Relaxed crystal structures

Cu3TaPdTe4 (P-43m), relaxed in r2SCAN+rVV10:
{"group": "P-43m", "cell": {"a": 6.025}, "sites": [["Ta", "1a", 0, 0, 0], ["Pd", "1b", 0.5, 0.5, 0.5], ["Cu", "3d", 0.5, 0, 0], ["Te", "4e", 0.2518, 0.2518, 0.2518]]}

Y9RhTe8 (R-3), relaxed in r2SCAN+rVV10:
{"group": "R-3", "cell": {"a": 7.524, "c": 31.795}, "sites": [["Rh", "3a", 0, 0, 0], ["Te", "6c", 0, 0, 0.3329], ["Te", "18f", 0.6511, 0.0057, 0.1103], ["Y", "18f", 0.2927, -0.0028, 0.0498], ["Y", "6c", 0, 0, 0.1625], ["Y", "3b", 0, 0, 0.5]]}

CaY8PtTe8 (R-3), relaxed in r2SCAN+rVV10:
{"group": "R-3", "cell": {"a": 7.55, "c": 31.9}, "sites": [["Pt", "3a", 0, 0, 0], ["Te", "6c", 0, 0, 0.3324], ["Te", "18f", 0.6555, 0.0072, 0.1103], ["Y", "18f", 0.2959, -0.0043, 0.0503], ["Y", "6c", 0, 0, 0.163], ["Ca", "3b", 0, 0, 0.5]]}

In9RhTe8 (R-3), relaxed in r2SCAN+rVV10:
{"group": "R-3", "cell": {"a": 7.468, "c": 31.811}, "sites": [["Rh", "3a", 0, 0, 0], ["Te", "6c", 0, 0, 0.3341], ["Te", "18f", 0.6563, 0.0038, 0.1122], ["In", "18f", 0.2901, 0.0006, 0.0476], ["In", "6c", 0, 0, 0.163], ["In", "3b", 0, 0, 0.5]]}

Y8SiTe7Br2 (P-1), relaxed in r2SCAN+rVV10:
{"group": "P-1", "cell": {"a": 7.398, "b": 7.352, "c": 11.227, "alpha": 109.14, "beta": 102.41, "gamma": 99.25}, "sites": [["Si", "1a", 0, 0, 0], ["Y", "2i", 0.3279, 0.1806, 0.9501], ["Y", "2i", 0.049, 0.6246, 0.865], ["Y", "2i", 0.7664, 0.0038, 0.7655], ["Y", "2i", 0.1621, 0.8147, 0.5521], ["Te", "2i", 0.6851, 0.3975, 0.8909], ["Te", "2i", 0.4013, 0.7761, 0.7898], ["Te", "2i", 0.1079, 0.2141, 0.6986], ["Te", "1f", 0.5, 0, 0.5], ["Br", "2i", 0.8196, 0.6032, 0.5995]]}

Ba3PtTe2 (Fddd), relaxed in r2SCAN:
{"group": "Fddd", "origin": 2, "cell": {"a": 13.712, "b": 9.678, "c": 29.017}, "sites": [["Pt", "16g", 0.125, 0.125, 0.7087], ["Te", "16g", 0.125, 0.125, 0.0437], ["Te", "16g", 0.125, 0.125, 0.3731], ["Ba", "16f", 0.125, 0.3928, 0.125], ["Ba", "32h", 0.1329, 0.3664, 0.4621]]}

MgPtSc8Te8 (R-3), relaxed in r2SCAN:
{"group": "R-3", "cell": {"a": 7.231, "c": 30.59}, "sites": [["Pt", "3a", 0, 0, 0], ["Te", "6c", 0, 0, 0.3329], ["Te", "18f", 0.6525, 0.001, 0.1108], ["Sc", "18f", 0.2899, -0.0016, 0.0496], ["Sc", "6c", 0, 0, 0.1631], ["Mg", "3b", 0, 0, 0.5]]}

Y6ZrTe8 (P-1), relaxed in r2SCAN:
{"group": "P-1", "cell": {"a": 7.457, "b": 7.443, "c": 8.662, "alpha": 73.1, "beta": 89.83, "gamma": 99.16}, "sites": [["Zr", "1a", 0, 0, 0], ["Y", "2i", 0.7559, 0.4887, 0.8778], ["Y", "2i", 0.4989, -0.0002, 0.7536], ["Y", "2i", 0.2437, 0.5022, 0.6258], ["Te", "2i", 0.369, 0.2515, 0.9383], ["Te", "2i", 0.1166, 0.7626, 0.8044], ["Te", "2i", 0.8792, 0.2345, 0.6854], ["Te", "2i", 0.6305, 0.7508, 0.5625]]}

Lu14ZrTe18 (P-1), relaxed in r2SCAN+rVV10:
{"group": "P-1", "cell": {"a": 7.298, "b": 9.405, "c": 14.529, "alpha": 75.32, "beta": 99.61, "gamma": 97.33}, "sites": [["Zr", "1a", 0, 0, 0], ["Lu", "2i", 0.2164, 0.4402, 0.9442], ["Lu", "2i", 0.442, 0.8911, 0.8887], ["Lu", "2i", 0.8895, 0.7856, 0.7831], ["Lu", "2i", 0.1084, 0.222, 0.7273], ["Lu", "2i", 0.3329, 0.6682, 0.666], ["Lu", "2i", 0.5568, 0.1094, 0.6115], ["Lu", "2i", 0.775, 0.5527, 0.5536], ["Te", "2i", 0.1206, 0.7218, 0.9789], ["Te", "2i", 0.3421, 0.1714, 0.9158], ["Te", "2i", 0.5568, 0.6065, 0.8606], ["Te", "2i", 0.7715, 0.0671, 0.8086], ["Te", "2i", -0.0106, 0.5009, 0.7513], ["Te", "2i", 0.2143, 0.947, 0.6898], ["Te", "2i", 0.4489, 0.3874, 0.6449], ["Te", "2i", 0.6758, 0.8362, 0.5819], ["Te", "2i", 0.8944, 0.2701, 0.5277]]}

Lu14ZrTe18 (P1), relaxed in r2SCAN+rVV10:
{"group": "P1", "cell": {"a": 7.285, "b": 9.406, "c": 14.579, "alpha": 75.06, "beta": 99.63, "gamma": 97.29}, "sites": [["Zr", "1a", 0.4866, 0.8631, 0.8842], ["Lu", "1a", -0.0185, -0.0117, -0.0034], ["Lu", "1a", 0.5586, 0.1103, 0.1113], ["Lu", "1a", 0.2294, 0.4474, 0.9403], ["Lu", "1a", 0.7798, 0.5712, 0.0462], ["Lu", "1a", 0.8634, 0.7909, 0.786], ["Lu", "1a", 0.115, 0.22, 0.2218], ["Lu", "1a", 0.1076, 0.2189, 0.7261], ["Lu", "1a", 0.8874, 0.7756, 0.2744], ["Lu", "1a", 0.3453, 0.6743, 0.6707], ["Lu", "1a", 0.6672, 0.3323, 0.334], ["Lu", "1a", 0.5522, 0.1001, 0.615], ["Lu", "1a", 0.447, 0.8895, 0.3896], ["Lu", "1a", 0.7749, 0.5535, 0.5518], ["Lu", "1a", 0.2219, 0.4451, 0.4433], ["Te", "1a", 0.1323, 0.7255, 0.9719], ["Te", "1a", 0.8904, 0.278, 0.0252], ["Te", "1a", 0.3341, 0.1538, 0.9175], ["Te", "1a", 0.6468, 0.8251, 0.0868], ["Te", "1a", 0.5675, 0.5743, 0.8574], ["Te", "1a", 0.4477, 0.3947, 0.1378], ["Te", "1a", 0.7682, 0.0825, 0.8063], ["Te", "1a", 0.2248, 0.9376, 0.1919], ["Te", "1a", 0.9987, 0.5062, 0.7486], ["Te", "1a", 0.0068, 0.5031, 0.2447], ["Te", "1a", 0.2164, 0.9399, 0.699], ["Te", "1a", 0.7862, 0.0539, 0.3103], ["Te", "1a", 0.445, 0.3874, 0.6403], ["Te", "1a", 0.5478, 0.6118, 0.3541], ["Te", "1a", 0.6832, 0.8372, 0.5804], ["Te", "1a", 0.3254, 0.1611, 0.4199], ["Te", "1a", 0.8909, 0.2692, 0.5279], ["Te", "1a", 0.1097, 0.7273, 0.4731]]}

La2ThTe3 (Immm), relaxed in r2SCAN:
{"group": "Immm", "cell": {"a": 4.536, "b": 13.663, "c": 6.429}, "sites": [["Th", "2a", 0, 0, 0], ["La", "4g", 0, 0.3313, 0], ["Te", "2c", 0.5, 0.5, 0], ["Te", "4h", 0, 0.3367, 0.5]]}

Th3Sb2Te (Immm), relaxed in r2SCAN:
{"group": "Immm", "cell": {"a": 4.506, "b": 13.464, "c": 6.358}, "sites": [["Te", "2a", 0, 0, 0], ["Sb", "4g", 0, 0.3344, 0], ["Th", "2c", 0.5, 0.5, 0], ["Th", "4h", 0, 0.3297, 0.5]]}

LaTh2SbTe2 (P-3m1), relaxed in r2SCAN+rVV10:
{"group": "P-3m1", "cell": {"a": 4.505, "c": 11.031}, "sites": [["Sb", "1a", 0, 0, 0], ["La", "1b", 0, 0, 0.5], ["Th", "2d", "1/3", "2/3", 0.1591], ["Te", "2d", "1/3", "2/3", 0.6716]]}
